Relaxed surfaces of Zr5Si4 (P41212)

Miller indices refer to the conventional cell with roughly a = 7.1 Å, c = 13.1 Å. A slab's termination, or an adsorbate's site, needn't be the most stable one. Unless it was free, the lattice is the bulk crystal's, which may come from another functional.

A (103) slab (48 Si and 60 Zr atoms), relaxed in r2SCAN:
108
Lattice="7.1405 0 0 0 25.09 0 0 0 26.2859" pbc="T T F"
Si 1.492 22.806 7.691
Zr 1.058 0.445 7.827
Zr 1.509 11.636 7.768
Si 4.614 15.862 8.102
Zr 0.037 20.694 8.139
Zr 5.854 23.441 8.22
Si 2.298 2.753 8.33
Zr 4.577 1.198 8.52
Si 1.47 9.026 8.544
Si 4.066 11.968 8.481
Zr 6.115 13.68 8.458
Si 1.852 19.011 8.574
Si 1.915 5.105 8.794
Si 3.218 23.993 8.844
Zr 7.121 6.883 8.916
Zr 7.011 17.015 9.128
Zr 3.413 21.182 9.315
Zr 6.194 10.123 9.521
Zr 2.601 14.227 9.458
Zr 0.015 3.127 9.921
Zr 3.425 7.345 9.91
Zr 3.636 17.638 9.856
Si 5.68 19.313 9.904
Si 6.681 0.329 9.99
Si 0.471 12.343 10.197
Zr 2.588 10.674 10.375
Si 5.037 15.305 10.37
Si 6.042 21.643 10.437
Zr 1.02 23.225 10.378
Zr 3.556 3.813 10.546
Zr 2.325 0.933 10.568
Si 5.689 5.43 10.596
Si 1.045 8.542 10.88
Zr 4.888 12.583 11.07
Si 5.013 1.65 11.225
Si 1.508 16.727 11.292
Zr 1.034 19.654 11.3
Zr 4.611 23.84 11.33
Zr 1.246 5.735 11.458
Si 4.641 9.785 11.729
Zr 0.044 14.569 11.774
Si 2.145 12.922 11.95
Zr 5.916 17.387 11.991
Si 2.542 21.817 12.088
Si 1.487 3.014 12.197
Si 3.938 5.976 12.247
Zr 6.097 7.619 12.188
Zr 4.641 20.226 12.257
Zr 0.012 0.76 12.64
Si 3.219 17.951 12.569
Zr 0.027 10.875 12.689
Si 2.16 24.203 12.675
Zr 3.605 15.124 12.756
Zr 6.106 4.026 13.093
Zr 2.536 8.228 13.193
Zr 0.035 22.22 13.529
Zr 3.597 1.379 13.597
Zr 3.582 11.494 13.646
Si 5.73 13.141 13.611
Si 6.789 19.393 13.717
Si 0.367 6.278 14.039
Zr 1.071 17.118 14.029
Zr 2.527 4.635 14.098
Si 5.058 9.24 14.089
Si 6.112 15.527 14.198
Zr 2.346 19.957 14.295
Si 5.716 24.422 14.336
Zr 3.614 22.775 14.512
Si 1.071 2.469 14.557
Zr 4.816 6.519 14.828
Zr 1.041 13.504 14.956
Zr 4.604 17.69 14.986
Si 5.078 20.617 14.994
Si 1.443 10.604 15.06
Zr 1.318 24.761 15.216
Si 4.615 3.712 15.406
Si 2.119 6.824 15.69
Zr 7.127 8.441 15.74
Zr 5.895 11.321 15.718
Si 2.471 15.701 15.848
Zr 6.159 1.58 15.911
Zr 4.59 14.119 15.908
Si 1.467 22.039 15.916
Si 4.042 25.001 16.089
Si 3.111 11.924 16.296
Zr 6.995 4.909 16.376
Zr 3.585 9.127 16.364
Si 2.109 18.031 16.381
Zr 0.066 19.706 16.43
Zr 2.624 2.131 16.765
Zr 6.171 23.117 16.828
Zr 6.984 16.162 16.971
Zr 3.44 20.329 17.158
Zr 3.551 5.371 17.37
Si 6.788 13.351 17.442
Si 5.486 7.149 17.492
Si 5.04 3.228 17.742
Si 5.422 18.333 17.712
Si 0.496 0.286 17.804
Zr 1.007 11.056 17.765
Zr 2.545 23.663 17.828
Si 5.868 9.501 17.956
Zr 2.284 13.902 18.066
Zr 3.607 16.65 18.147
Si 1.044 21.482 18.184
Zr 5.079 0.618 18.518
Zr 4.628 11.809 18.459
Si 5.063 14.538 18.594
